Relaxed structures from a DFT study of the aqueous equilibrium [TiF2(H2O)4]²⁺ + F⁻ ⇌ [TiF3(H2O)3]⁺ + H2O

They can include metastable forms and fragments. Learned potentials proposed many of the starting structures.

A dissolved species (3 F, 6 H, 3 O and 1 Ti atoms, charge +1, singlet), relaxed in B3LYP-D4 in a continuum of water:
13
pbc="F F F"
Ti -0.492 0.669 -0.515
F -1.273 2.006 0.363
F -1.873 0.133 -1.5
F 0.385 1.6 -1.752
O 1.304 0.833 0.578
O 0.372 -1.16 -1.114
O -1.073 -0.481 1.151
H 1.472 0.274 1.356
H 2.158 0.984 0.137
H -0.181 -1.913 -1.389
H 1.148 -1.522 -0.653
H -0.69 -1.358 1.326
H -1.259 -0.066 2.012

A dissolved species (3 F, 8 H, 4 O and 1 Ti atoms, charge +1, singlet), relaxed in B3LYP-D4 in a continuum of water:
16
pbc="F F F"
Ti -0.113 0.421 0.263
F -1.55 -0.68 0.292
F -0.734 1.823 1.235
F 1.545 1.051 -0.102
O 0.378 -0.024 2.283
O 0.076 -0.376 -1.82
O -1.028 1.729 -1.144
O 1.003 -1.512 0.412
H -0.192 0.347 2.978
H 0.58 -0.948 2.508
H 0.995 -0.454 -2.127
H -0.321 -1.254 -1.952
H -1.752 2.295 -0.825
H -1.278 1.363 -2.008
H 1.863 -1.5 -0.043
H 0.529 -2.28 0.05

A dissolved species (3 F, 6 H, 3 O and 1 Ti atoms, charge +1, singlet), relaxed in B3LYP-D4 in a continuum of water:
13
pbc="F F F"
Ti 0.715 0.573 0.244
F 0.876 2.216 -0.419
F 2.331 -0.05 -0.165
F 0.976 0.932 1.967
O -1.344 1.02 0.334
O 0.002 -1.279 0.977
O 0.148 -0.274 -1.6
H -1.756 1.637 -0.296
H -1.989 0.314 0.512
H 0.275 -1.605 1.852
H -0.104 -2.05 0.394
H 0.658 -1.009 -1.985
H -0.788 -0.426 -1.818

A dissolved species with 12 outer waters (3 F, 30 H, 15 O and 1 Ti atoms, charge +1, singlet), relaxed in B3LYP-D4 in a continuum of water:
49
pbc="F F F"
Ti 2.279 1.047 0.032
F 1.847 2.749 -0.369
F 3.479 0.677 -1.256
F 3.482 1.472 1.307
O 0.69 1.058 1.324
O 2.351 -0.933 0.638
O 0.872 0.402 -1.405
H -0.018 1.776 1.24
H 0.239 0.196 1.512
H 1.517 -1.283 1.035
H 2.607 -1.623 -0.073
H 1.177 -0.287 -2.067
H -0.052 0.135 -1.133
O -3.345 0.386 3.058
H -2.866 -0.456 3.214
H -2.772 1.086 3.453
O -3.214 1.2 0.511
H -3.351 0.85 1.438
H -4.088 1.457 0.178
O -1.189 2.847 1.198
H -1.039 3.631 0.648
H -1.983 2.381 0.828
O 0.617 -3.96 0.112
H 0.279 -3.166 0.58
H -0.12 -4.253 -0.445
O 2.785 -2.767 -1.118
H 2.017 -3.305 -0.808
H 2.479 -2.338 -1.95
O -0.213 -1.504 1.38
H -0.79 -1.737 2.146
H -0.811 -1.275 0.626
O -1.904 -2.017 3.48
H -1.49 -2.059 4.357
H -2.426 -2.833 3.41
O -1.552 -0.491 -0.743
H -1.99 -1.015 -1.429
H -2.237 0.124 -0.369
O 0.896 2.357 -3.506
H 0.764 1.776 -2.728
H 0.036 2.371 -3.955
O -1.672 2.438 3.912
H -1.475 2.767 3.008
H -2.128 3.169 4.356
O 1.729 -1.321 -3.236
H 2.145 -0.673 -3.868
H 1.016 -1.754 -3.732
O 2.735 0.691 -4.72
H 2.605 0.647 -5.679
H 2.082 1.358 -4.396

A dissolved species with 12 outer waters (3 F, 30 H, 15 O and 1 Ti atoms, charge +1, singlet), relaxed in B3LYP-D4 in a continuum of water:
49
pbc="F F F"
Ti 1.7 0.993 -0.493
F 2.082 2.751 -0.625
F 2.64 0.478 -1.934
F 2.905 0.635 0.813
O 0.251 1.545 0.914
O 1.023 -0.906 -0.185
O 0.043 1.139 -1.766
H 0.061 2.54 0.962
H -0.643 1.129 0.71
H 0.8 -1.252 0.742
H 0.349 -1.31 -0.803
H 0.112 0.711 -2.687
H -0.805 0.842 -1.341
O 1.191 -2.443 -3.484
H 0.512 -2.61 -2.799
H 1.061 -3.138 -4.148
O -0.805 3.89 -1.807
H -1.733 3.886 -2.086
H -0.509 2.961 -1.901
O 0.308 0.067 -4.108
H 0.628 -0.863 -3.975
H -0.524 -0.014 -4.598
O 0.308 -1.82 2.143
H 0.424 -1.055 2.762
H 0.922 -2.529 2.446
O -4.083 2.234 0.166
H -3.834 3.013 0.69
H -4.354 2.597 -0.692
O -1.957 0.541 -0.066
H -2.758 1.112 0.028
H -2.175 -0.362 0.26
O 0.689 0.507 3.497
H 0.549 0.997 2.658
H -0.026 0.799 4.083
O 2.192 -3.694 2.84
H 2.268 -4.458 2.246
H 2.196 -4.068 3.735
O -2.069 -2.075 0.826
H -1.286 -2.086 1.429
H -2.767 -2.587 1.261
O -0.867 -2.138 -1.617
H -1.376 -1.5 -2.142
H -1.412 -2.295 -0.809
O 3.993 -1.533 2.351
H 3.509 -0.867 1.833
H 3.355 -2.261 2.496
O -0.341 4.086 0.879
H -1.151 4.28 1.376
H -0.598 4.13 -0.078
